Relaxed structures from a DFT study of an O vacancy near the interface of amorphous Al2O3 on amorphous InGa3Zn2O8

They can include metastable forms and reference structures, such as a clean host or a free molecule. Learned potentials proposed many of the starting structures, and made any amorphous part.

A reaction's end (Al52Ga30HIn10O157Zn20, charge +1), relaxed in r2SCAN:
270
Lattice="11 0 0 0 11 0 0 0 25.3497" pbc="T T T"
Ga 8.366 3.822 0.228
O 7.886 9.335 0.209
O 0.306 9.856 0.316
In 2.524 3.823 0.392
Zn 7.623 0.294 0.706
Zn 3.572 0.534 0.795
O 5.838 7.121 0.9
Ga 3.269 7.163 0.933
Ga 9.579 9.044 0.94
Ga 5.598 5.156 0.96
O 3.721 5.394 1.121
O 5.774 3.155 1.207
O 8.893 5.389 1.197
In 10.899 6.112 1.216
O 1.452 7.659 1.176
O 9.014 2.756 1.614
O 2.999 2.246 1.689
Zn 10.957 2.826 1.747
O 0.394 0.935 1.826
Zn 1.519 9.603 1.878
O 6.302 0.371 2.129
O 8.973 10.522 2.113
O 9.842 7.73 2.316
O 0.761 4.461 2.358
Ga 6.072 2.094 2.632
O 3.898 7.87 2.561
O 6.03 5.447 2.81
Zn 8.272 6.385 2.816
Ga 5.627 7.286 3.013
Ga 3.729 9.828 3.097
Ga 10.217 0.343 3.195
H 1.738 0.513 3.152
O 7.268 8.007 3.233
Zn 8.731 3.675 3.262
Ga 2.897 2.273 3.494
In 7.234 10.034 3.471
O 0.335 9.782 3.553
O 2.383 0.519 3.895
O 4.69 2.523 3.908
O 7.305 2.472 3.939
O 1.007 6.771 3.873
Ga 10.681 8.031 3.948
Zn 4.849 4.65 4.038
Ga 1.248 4.892 4.102
O 5.247 9.934 4.169
O 10.031 1.872 4.287
O 8.749 5.223 4.326
Zn 2.88 7.174 4.281
O 1.758 3.052 4.622
O 3.119 5.244 4.665
O 2.923 9.048 4.82
O 5.008 7.307 4.939
O 8.685 10.703 4.866
Zn 1.479 10.236 5.131
Ga 8.322 1.546 5.218
Ga 5.513 2.467 5.626
O 10.028 8.014 5.632
O 5.914 4.271 5.683
O 0.506 4.762 5.845
Ga 4.604 8.993 5.763
Zn 10.696 2.967 5.874
O 6.668 1.132 6.106
In 7.814 5.008 6.237
Zn 4.768 6.111 6.399
O 8.764 2.877 6.51
In 2.438 3.947 6.558
Zn 10.732 6.369 6.636
O 4.012 2.466 6.717
In 9.105 9.59 6.676
O 0.515 10.315 6.722
O 4.525 10.515 6.867
O 7.061 9.185 7.089
O 0.947 2.521 7.443
Ga 6.295 10.82 7.435
O 9.184 5.763 7.519
O 1.356 7.086 7.45
O 6.305 6.092 7.581
O 4.215 8.086 7.63
O 3.674 5.174 7.713
Zn 1.442 0.645 7.758
Ga 0.827 8.754 7.808
O 8.8 0.247 8.083
Ga 4.4 1.963 8.439
In 8.025 2.25 8.488
O 10.084 8.84 8.463
Ga 3.835 9.81 8.522
O 6.097 1.244 8.677
Zn 2.879 6.757 8.728
In 6.182 7.873 8.706
O 3.127 0.735 8.824
Ga 5.402 4.887 8.866
O 2.042 9.513 8.9
O 7.089 4.056 8.99
Ga 0.354 2.776 9.22
Zn 8.746 5.153 9.277
O 5.511 9.803 9.435
O 9.631 3.251 9.541
O 4.458 3.349 9.627
O 0.251 0.887 9.665
O 1.597 3.999 9.817
Ga 9.576 10.962 9.786
O 4.821 6.367 9.912
Ga 9.47 7.935 9.934
O 7.74 7.375 9.967
Zn 1.942 0.049 10.338
O 10.006 6.255 10.42
Zn 6.272 0.3 10.53
O 8.194 1.043 10.544
O 2.058 6.953 10.604
Ga 3.063 3.378 10.821
O 9.799 9.505 10.981
In 0.713 5.422 11.199
O 3.024 9.81 11.305
O 2.441 1.757 11.469
In 9.161 2.604 11.687
Zn 7.871 6.321 11.729
Ga 4.461 6.379 11.741
Ga 2.204 8.307 11.881
O 5.314 1.033 12.042
O 3.557 4.692 12.029
O 0.003 3.542 12.056
O 8.192 4.459 12.124
O 6.099 6.902 12.395
Zn 3.682 0.163 12.524
O 10.294 1.044 12.788
Ga 1.07 1.542 12.759
Ga 9.87 9.128 12.839
O 3.509 7.478 12.95
O 8.521 7.852 12.948
O 0.644 8.347 12.989
O 0.667 5.656 13.299
Ga 6.193 1.858 13.398
O 1.974 0.055 13.479
Ga 6.76 8.242 13.529
O 8.039 2.102 13.611
O 5.997 3.669 13.668
Al 0.167 4.065 13.84
Zn 4.119 4.133 13.758
Al 7.834 4.095 13.821
O 6.579 10.038 13.766
O 1.385 2.782 14.022
Al 0.729 7.08 14.274
O 9.729 10.027 14.436
Ga 9.459 0.94 14.57
O 9.544 4.017 14.581
O 7.517 5.609 14.786
Al 3.77 7.504 14.786
O 4.223 5.706 15.001
O 5.532 1.356 15.108
O 5.789 7.615 15.079
O 3.402 9.302 15.078
Al 2.034 10.472 15.119
O 2.124 6.825 15.267
O 10.362 7.287 15.332
Al 6.5 10.841 15.306
O 3.325 3.431 15.506
Al 5.896 5.789 15.616
Al 8.802 6.493 15.723
Al 1.525 2.505 15.802
Al 2.559 5.139 15.848
O 8.092 0.368 15.908
O 10.579 1.9 15.865
O 0.854 4.293 15.855
Al 9.982 9 15.942
O 2.344 0.943 16.036
O 0.718 9.656 16.035
O 8.299 8.217 16.082
Al 4.832 2.697 16.157
Al 9.875 3.565 16.369
O 5.866 4.125 16.472
O 5.78 9.807 16.516
Al 6.626 8.213 16.729
Al 4.112 9.356 16.719
O 9.061 5.183 16.929
O 8.174 2.87 16.951
O 4.131 7.647 17.025
O 6.749 6.371 17.173
Al 7.388 4.419 17.353
Al 8.066 1.209 17.471
O 2.663 5.299 17.598
O 4.405 1.946 17.658
O 2.977 10.192 17.657
O 1.645 2.563 17.763
Al 1.219 9.621 17.765
Al 2.78 1.022 17.907
Al 2.958 6.97 18.147
O 10.281 9.116 18.115
O 10.425 3.465 18.192
O 1.496 7.955 18.236
O 6.637 0.624 18.337
Al 1.302 4.327 18.349
O 9.458 0.81 18.493
Al 0.027 1.797 18.538
O 6.944 8.542 18.457
O 1.004 0.208 18.588
O 0.233 5.721 18.619
Al 9.567 5.048 18.95
Al 7.349 6.837 18.92
Al 10.851 7.436 18.953
O 7.605 4.771 19.081
O 9.095 6.857 19.083
Al 5.232 1.565 19.209
Al 6.479 10.07 19.359
Al 9.546 10.238 19.356
O 3.499 0.942 19.672
O 4.844 9.345 19.689
O 3.559 6.784 19.78
O 6.046 2.914 20.149
O 2.008 4.217 20.076
O 6.072 6.445 20.1
O 8.043 10.046 20.245
O 0.579 1.884 20.258
Al 1.096 0.141 20.488
Al 6.261 4.701 20.52
O 5.806 0.461 20.63
O 2.225 9.738 20.621
O 9.879 4.677 20.678
O 0.278 7.499 20.681
Al 5.004 7.819 20.653
Al 3.903 10.49 20.684
Al 3.04 5.484 20.83
O 10.54 10.326 20.781
Al 1.42 3.007 21.254
O 4.476 4.62 21.439
Al 6.655 1.81 21.487
Al 0.13 5.816 21.52
Al 1.827 8.131 21.53
O 6.314 8.536 21.715
O 1.879 6.223 21.928
O 3.684 8.123 21.912
Al 7.683 9.536 21.909
O 8.337 2.309 21.988
O 7.279 4.856 22.043
Al 8.972 4.188 22.154
O 1.108 0.385 22.31
O 2.79 2.406 22.272
O 0.512 3.937 22.407
O 4.019 10.881 22.514
Al 10.715 10.161 22.591
Al 4.228 3.362 22.664
O 9.192 9.035 22.715
O 9.877 6 22.77
O 7.189 0.05 22.894
O 5.705 2.407 22.866
O 0.901 8.809 23.036
Al 2.59 0.782 23.083
Al 8.523 1.315 23.472
Al 6.659 5.726 23.465
Al 9.326 7.447 23.526
Al 4.304 7.893 23.509
O 5.096 6.377 23.633
Al 5.466 10.755 23.575
O 10.033 0.444 23.916
O 9.34 3.726 23.955
O 7.674 7.069 24.035
Al 0.102 3.917 24.078
O 5.439 9.105 24.248
O 4.11 3.453 24.424
O 2.936 7.997 24.646
O 2.186 0.493 24.761
Al 5.741 2.539 24.782
O 6.714 4.518 24.823
Al 1.087 8.356 24.76
O 5.108 0.818 24.947
O 7.574 1.882 24.875
O 0.979 5.125 25.012
O 10.329 7.671 24.982
O 0.592 2.554 25.116
Al 6.688 8.135 25.083
Al 0.455 0.71 25.266

A reaction's end (Al52Ga30HIn10O157Zn20, charge +1), relaxed in r2SCAN:
270
Lattice="11 0 0 0 11 0 0 0 25.3497" pbc="T T T"
Ga 8.329 3.782 0.206
O 7.906 9.316 0.234
In 2.53 3.845 0.41
O 0.381 9.823 0.394
Zn 7.599 0.275 0.715
Zn 3.586 0.532 0.772
O 5.642 7.153 0.777
Ga 3.562 7.204 0.945
Ga 5.613 5.152 0.979
Ga 9.619 9.056 0.983
In 10.794 6.022 1.099
O 5.806 3.158 1.209
O 3.748 5.367 1.168
O 8.791 5.395 1.159
O 1.56 7.4 1.229
O 9.032 2.765 1.596
O 2.968 2.234 1.68
Zn 10.974 2.812 1.702
O 0.354 0.918 1.781
Zn 1.636 10.334 1.99
O 8.978 10.526 2.135
O 6.277 0.343 2.151
H 1.423 7.424 2.209
O 0.713 4.47 2.324
O 9.896 7.715 2.314
Ga 6.044 2.074 2.631
O 3.908 7.92 2.66
O 6.026 5.53 2.811
Zn 8.268 6.385 2.823
O 7.266 8.017 3.134
Ga 10.211 0.357 3.233
Ga 5.6 7.338 3.236
Zn 8.741 3.649 3.255
Ga 3.73 9.911 3.297
Ga 2.838 2.078 3.491
In 7.249 10.034 3.492
O 0.371 9.862 3.594
O 1.066 6.828 3.765
O 7.294 2.459 3.922
O 4.661 2.555 3.87
Zn 4.811 4.597 3.93
Ga 10.732 8.099 3.941
Ga 1.276 4.88 4.039
O 2.776 0.395 4.118
O 10.01 1.913 4.264
O 8.747 5.21 4.306
O 5.32 9.818 4.273
Zn 2.893 7.167 4.402
O 1.741 3.015 4.569
O 3.118 5.232 4.64
O 8.706 10.723 4.874
O 2.923 8.978 4.992
O 5.061 7.273 5.068
Ga 8.313 1.563 5.219
Zn 1.567 10.368 5.157
Ga 5.491 2.463 5.583
O 5.916 4.276 5.628
O 10.044 8.014 5.608
Zn 10.714 2.983 5.84
O 0.528 4.789 5.778
Ga 4.603 8.954 5.896
O 6.663 1.146 6.097
In 7.83 4.996 6.217
Zn 4.831 5.936 6.386
O 8.769 2.892 6.501
In 2.441 3.923 6.519
Zn 10.751 6.373 6.622
O 4.032 2.474 6.72
In 9.144 9.6 6.674
O 0.516 10.327 6.712
O 4.554 10.515 6.949
O 7.098 9.188 7.128
O 0.948 2.524 7.423
O 1.365 7.095 7.448
Ga 6.334 10.832 7.43
O 9.206 5.751 7.494
O 6.33 6.058 7.611
O 3.664 5.146 7.712
O 4.232 8.099 7.724
Zn 1.468 0.64 7.768
Ga 0.859 8.773 7.789
O 8.817 0.264 8.07
Ga 4.43 1.964 8.436
In 8.041 2.257 8.484
O 10.111 8.862 8.467
Ga 3.863 9.831 8.613
O 6.123 1.237 8.686
Zn 2.916 6.757 8.696
In 6.198 7.863 8.729
O 3.139 0.773 8.867
Ga 5.44 4.874 8.911
O 2.043 9.564 8.894
O 7.12 4.047 9.05
Ga 0.368 2.788 9.206
Zn 8.77 5.17 9.266
O 9.645 3.256 9.524
O 5.532 9.781 9.522
O 4.493 3.342 9.642
O 0.259 0.903 9.667
O 1.629 3.998 9.797
Ga 9.596 10.957 9.769
O 4.851 6.351 9.927
Ga 9.502 7.939 9.932
O 7.779 7.343 9.96
Zn 1.933 0.085 10.362
O 10.066 6.263 10.379
O 8.215 1.03 10.544
Zn 6.298 0.291 10.551
O 2.118 6.976 10.599
Ga 3.085 3.379 10.816
O 9.814 9.51 10.983
In 0.771 5.447 11.16
O 3.022 9.837 11.31
O 2.452 1.785 11.513
In 9.15 2.601 11.661
Zn 7.865 6.325 11.731
Ga 4.454 6.391 11.744
Ga 2.218 8.327 11.89
O 5.324 1.053 12.043
O 0.006 3.548 11.973
O 3.542 4.705 12.03
O 8.234 4.475 12.139
O 6.098 6.914 12.393
Zn 3.695 0.183 12.531
O 10.308 1.093 12.815
Ga 1.089 1.574 12.805
Ga 9.874 9.128 12.841
O 8.522 7.859 12.942
O 3.513 7.49 12.96
O 0.654 8.351 12.99
O 0.643 5.662 13.278
Ga 6.195 1.882 13.398
O 1.985 0.084 13.496
Ga 6.761 8.252 13.528
O 8.041 2.126 13.612
O 6.001 3.695 13.65
Al 0.085 4.068 13.697
Al 7.84 4.103 13.825
Zn 4.122 4.155 13.759
O 6.581 10.049 13.758
O 1.314 2.861 14.067
Al 0.728 7.076 14.272
O 9.738 10.037 14.434
Ga 9.463 0.952 14.582
O 9.567 4.033 14.591
O 7.526 5.617 14.784
Al 3.77 7.508 14.799
O 4.233 5.716 15.009
O 5.533 1.371 15.102
O 5.794 7.625 15.078
O 3.397 9.308 15.078
Al 2.034 10.483 15.132
O 2.121 6.805 15.26
O 10.361 7.291 15.329
Al 6.501 10.853 15.297
O 3.324 3.439 15.497
Al 5.906 5.798 15.616
Al 8.802 6.501 15.734
Al 1.496 2.517 15.84
O 8.093 0.377 15.903
O 10.576 1.903 15.887
Al 2.584 5.142 15.881
Al 9.985 9.005 15.945
O 2.339 0.961 16.035
O 0.719 9.661 16.038
O 0.889 4.286 16.107
O 8.3 8.228 16.079
Al 4.828 2.704 16.159
Al 9.893 3.575 16.39
O 5.87 4.129 16.465
O 5.78 9.82 16.505
Al 6.627 8.225 16.726
Al 4.114 9.373 16.716
O 8.173 2.871 16.945
O 9.057 5.185 16.931
O 4.133 7.665 17.021
O 6.752 6.382 17.167
Al 7.389 4.416 17.354
Al 8.065 1.212 17.472
O 2.722 5.321 17.625
O 4.404 1.95 17.657
O 2.973 10.202 17.651
O 1.639 2.528 17.804
Al 1.216 9.621 17.77
Al 2.777 1.027 17.918
O 10.276 9.11 18.105
O 10.399 3.456 18.219
Al 1.273 4.345 18.236
Al 2.974 6.991 18.164
O 1.501 7.961 18.246
O 6.635 0.622 18.334
O 9.45 0.802 18.497
O 6.939 8.551 18.453
O 0.988 0.191 18.604
Al 0.02 1.795 18.557
O 0.216 5.734 18.593
Al 7.342 6.845 18.92
Al 9.562 5.055 18.954
Al 10.849 7.436 18.957
O 7.595 4.778 19.078
O 9.086 6.867 19.09
Al 5.233 1.562 19.206
Al 6.477 10.074 19.367
Al 9.54 10.227 19.352
O 3.508 0.936 19.672
O 4.844 9.345 19.699
O 3.555 6.811 19.805
O 1.976 4.234 20.034
O 6.048 2.918 20.135
O 6.062 6.45 20.096
O 8.042 10.036 20.249
O 0.556 1.866 20.276
Al 1.073 0.129 20.495
Al 6.247 4.706 20.511
O 5.821 0.466 20.633
O 2.21 9.737 20.622
O 9.86 4.697 20.682
O 0.276 7.494 20.689
Al 4.997 7.82 20.672
Al 3.886 10.481 20.684
Al 3.022 5.473 20.803
O 10.527 10.298 20.785
Al 1.414 3.024 21.21
O 4.459 4.603 21.408
Al 6.654 1.828 21.473
Al 0.129 5.811 21.53
Al 1.826 8.124 21.539
O 6.317 8.527 21.721
O 1.884 6.218 21.929
O 3.669 8.166 21.926
Al 7.686 9.524 21.912
O 8.333 2.303 21.989
O 7.266 4.858 22.038
O 2.77 2.411 22.249
Al 8.959 4.194 22.15
O 1.086 0.366 22.317
O 0.498 3.934 22.375
O 4.013 10.902 22.504
Al 10.715 10.124 22.589
Al 4.211 3.362 22.65
O 9.191 9.015 22.726
O 9.875 5.999 22.787
O 7.196 0.035 22.906
O 5.695 2.408 22.857
Al 2.575 0.79 23.063
O 0.916 8.799 23.071
Al 8.512 1.294 23.466
Al 6.638 5.74 23.452
O 5.067 6.382 23.543
Al 4.288 7.91 23.514
Al 9.329 7.44 23.554
Al 5.462 10.776 23.558
O 10.017 0.402 23.925
O 9.328 3.719 23.945
Al 0.097 3.865 24.041
O 7.666 7.065 24.065
O 5.438 9.128 24.232
O 4.092 3.445 24.415
O 2.176 0.487 24.737
O 2.952 8.019 24.715
Al 5.728 2.554 24.771
O 6.68 4.518 24.803
Al 1.134 8.392 24.817
O 5.12 0.827 24.945
O 7.573 1.878 24.875
O 0.965 5.072 24.971
O 10.373 7.668 25
O 0.563 2.515 25.081
Al 6.674 8.16 25.081
Al 0.43 0.691 25.201

A reaction's end (Al52Ga30HIn10O157Zn20, charge +1), relaxed in r2SCAN:
270
Lattice="11 0 0 0 11 0 0 0 25.3497" pbc="T T T"
Ga 8.375 3.807 0.21
O 7.887 9.345 0.229
In 2.516 3.72 0.358
O 0.367 9.869 0.363
Zn 7.564 0.286 0.721
Zn 3.634 0.596 0.756
Ga 3.073 6.93 0.803
O 5.956 7.079 0.946
Ga 5.632 5.138 0.957
Ga 9.597 9.071 0.959
O 3.739 5.28 1.079
O 1.385 7.55 1.13
O 5.776 3.133 1.182
O 8.863 5.391 1.193
In 10.856 6.099 1.189
O 9.029 2.757 1.595
O 2.976 2.195 1.721
Zn 10.964 2.834 1.73
O 0.383 0.936 1.78
Zn 1.581 10.155 1.966
O 8.964 10.549 2.128
O 6.244 0.358 2.168
H 3.685 8.631 2.24
O 9.837 7.766 2.34
O 0.72 4.475 2.355
O 3.833 7.676 2.429
Ga 6.028 2.104 2.638
O 5.984 5.406 2.82
Zn 8.312 6.426 2.834
Ga 5.645 7.244 3.003
Ga 10.211 0.389 3.198
Zn 8.719 3.684 3.236
O 7.255 8.003 3.287
Ga 2.785 2.169 3.528
In 7.242 10.033 3.489
Ga 3.692 10.264 3.493
O 0.362 9.881 3.585
O 7.287 2.488 3.91
O 4.635 2.558 3.883
O 1.006 6.787 3.889
Ga 10.739 8.103 3.928
Zn 4.756 4.61 3.988
Ga 1.204 4.899 4.099
O 2.725 0.567 4.349
O 9.999 1.913 4.26
O 8.743 5.225 4.313
O 5.306 9.903 4.299
Zn 2.843 7.183 4.364
O 1.66 3.054 4.598
O 3.07 5.226 4.686
O 4.941 7.274 4.888
O 2.909 9.036 4.896
O 8.67 10.738 4.881
Ga 8.292 1.578 5.202
Zn 1.483 10.351 5.17
Ga 5.447 2.483 5.605
O 10.052 8.063 5.609
O 5.888 4.283 5.655
Ga 4.592 8.932 5.846
Zn 10.691 2.975 5.857
O 0.484 4.784 5.857
O 6.635 1.175 6.09
In 7.806 5.003 6.219
Zn 4.801 6.02 6.337
O 8.749 2.897 6.495
In 2.405 3.954 6.558
Zn 10.717 6.406 6.609
O 3.989 2.488 6.739
In 9.115 9.613 6.671
O 0.498 10.339 6.755
O 4.517 10.508 6.914
O 7.065 9.2 7.109
O 0.927 2.526 7.442
Ga 6.292 10.842 7.385
O 9.163 5.804 7.492
O 1.337 7.105 7.461
O 6.299 6.101 7.561
O 4.221 8.086 7.639
O 3.671 5.178 7.7
Zn 1.468 0.666 7.757
Ga 0.826 8.778 7.819
O 8.803 0.272 8.061
Ga 4.405 1.962 8.446
In 8.01 2.251 8.47
O 10.077 8.886 8.488
Ga 3.843 9.819 8.571
O 6.093 1.216 8.679
Zn 2.891 6.769 8.695
In 6.186 7.87 8.713
O 3.121 0.753 8.858
Ga 5.394 4.893 8.85
O 2.048 9.516 8.919
O 7.082 4.06 8.966
Ga 0.339 2.78 9.223
Zn 8.745 5.166 9.245
O 9.61 3.254 9.52
O 5.485 9.755 9.513
O 4.471 3.351 9.633
O 0.241 0.896 9.682
O 1.609 3.996 9.792
Ga 9.58 10.942 9.757
O 4.831 6.367 9.904
Ga 9.473 7.936 9.94
O 7.751 7.343 9.961
Zn 1.919 0.064 10.355
O 10.034 6.256 10.382
Zn 6.274 0.267 10.535
O 8.192 1.014 10.536
O 2.1 6.968 10.601
Ga 3.069 3.381 10.813
O 9.793 9.503 10.992
In 0.747 5.445 11.15
O 3.003 9.835 11.327
O 2.443 1.781 11.507
In 9.133 2.578 11.657
Zn 7.859 6.306 11.726
Ga 4.45 6.387 11.726
Ga 2.21 8.318 11.892
O 5.318 1.036 12.037
O 10.991 3.533 11.957
O 3.541 4.703 12.024
O 8.22 4.455 12.136
O 6.093 6.895 12.389
Zn 3.683 0.183 12.53
O 10.301 1.085 12.817
Ga 1.082 1.568 12.799
Ga 9.866 9.114 12.843
O 8.519 7.838 12.945
O 3.511 7.479 12.954
O 0.647 8.338 12.992
O 0.627 5.648 13.268
Ga 6.189 1.864 13.393
O 1.977 0.086 13.502
Ga 6.757 8.236 13.523
O 8.035 2.111 13.612
O 5.995 3.677 13.654
Al 0.07 4.054 13.677
Zn 4.12 4.149 13.75
Al 7.834 4.085 13.825
O 6.585 10.033 13.757
O 1.304 2.859 14.062
Al 0.724 7.059 14.266
O 9.738 10.023 14.435
Ga 9.464 0.94 14.581
O 9.564 4.02 14.589
O 7.524 5.6 14.786
Al 3.767 7.494 14.792
O 4.233 5.703 15.007
O 5.532 1.354 15.1
O 5.796 7.61 15.075
O 3.393 9.296 15.072
Al 2.031 10.473 15.131
O 2.119 6.786 15.251
O 10.364 7.277 15.329
Al 6.504 10.84 15.296
O 3.323 3.425 15.491
Al 5.905 5.783 15.616
Al 8.804 6.486 15.73
Al 1.493 2.504 15.836
O 8.095 0.364 15.902
O 10.578 1.891 15.884
Al 2.584 5.126 15.878
Al 9.986 8.991 15.943
O 2.338 0.949 16.036
O 0.718 9.649 16.04
O 0.89 4.271 16.123
O 8.303 8.212 16.08
Al 4.828 2.692 16.153
Al 9.899 3.565 16.391
O 5.871 4.115 16.466
O 5.782 9.807 16.504
Al 6.627 8.21 16.721
Al 4.114 9.361 16.708
O 8.178 2.861 16.943
O 9.063 5.175 16.931
O 4.135 7.653 17.012
O 6.753 6.366 17.169
Al 7.393 4.405 17.352
Al 8.074 1.202 17.469
O 2.729 5.309 17.62
O 2.977 10.189 17.649
O 4.405 1.939 17.654
O 1.641 2.512 17.808
Al 1.219 9.608 17.771
Al 2.78 1.014 17.916
O 10.283 9.096 18.111
O 10.4 3.442 18.225
Al 1.282 4.331 18.232
Al 2.981 6.978 18.158
O 1.508 7.947 18.244
O 6.641 0.616 18.328
O 6.944 8.537 18.447
O 9.457 0.792 18.498
O 0.997 0.176 18.613
Al 0.028 1.784 18.567
O 0.226 5.717 18.603
Al 7.352 6.833 18.916
Al 9.571 5.038 18.96
Al 10.858 7.422 18.96
O 7.602 4.763 19.079
O 9.095 6.85 19.095
Al 5.237 1.554 19.2
Al 6.484 10.064 19.349
Al 9.551 10.218 19.354
O 3.514 0.924 19.671
O 4.854 9.334 19.695
O 3.575 6.794 19.792
O 1.998 4.22 20.032
O 6.052 2.907 20.137
O 6.083 6.444 20.106
O 8.045 10.022 20.238
O 0.569 1.855 20.286
Al 1.093 0.116 20.503
Al 6.263 4.696 20.51
O 5.822 0.452 20.625
O 2.234 9.723 20.639
O 9.871 4.679 20.692
O 0.287 7.484 20.688
Al 5.005 7.81 20.664
Al 3.909 10.476 20.685
Al 3.036 5.465 20.799
O 10.539 10.299 20.786
Al 1.433 3.014 21.213
O 4.478 4.609 21.425
Al 6.667 1.805 21.468
Al 0.146 5.799 21.527
Al 1.837 8.11 21.553
O 6.307 8.526 21.74
O 1.899 6.209 21.922
O 3.695 8.117 21.933
Al 7.687 9.515 21.9
O 8.346 2.289 21.987
O 7.277 4.847 22.039
Al 8.963 4.165 22.149
O 2.795 2.381 22.231
O 1.109 0.348 22.329
O 0.542 3.94 22.385
O 4.036 10.87 22.517
Al 4.232 3.334 22.633
Al 10.718 10.123 22.588
O 9.191 9.018 22.703
O 5.723 2.401 22.847
O 9.918 5.993 22.802
O 7.202 0.022 22.895
Al 2.6 0.771 23.066
O 0.896 8.784 23.062
Al 8.522 1.279 23.465
Al 6.656 5.718 23.462
Al 9.331 7.442 23.526
Al 4.31 7.878 23.529
Al 5.487 10.716 23.567
O 5.088 6.354 23.679
O 10.036 0.415 23.917
O 9.353 3.723 23.942
Al 0.114 3.935 24.048
O 7.675 7.061 24.02
O 5.446 9.081 24.277
O 4.101 3.38 24.396
O 2.927 7.982 24.644
O 2.21 0.514 24.758
Al 5.768 2.534 24.753
O 6.719 4.487 24.801
Al 1.073 8.374 24.812
O 5.166 0.793 24.939
O 7.59 1.868 24.868
O 1.011 5.102 25.01
O 10.286 7.719 24.996
O 0.595 2.552 25.078
Al 6.716 8.12 25.1
Al 0.445 0.713 25.209
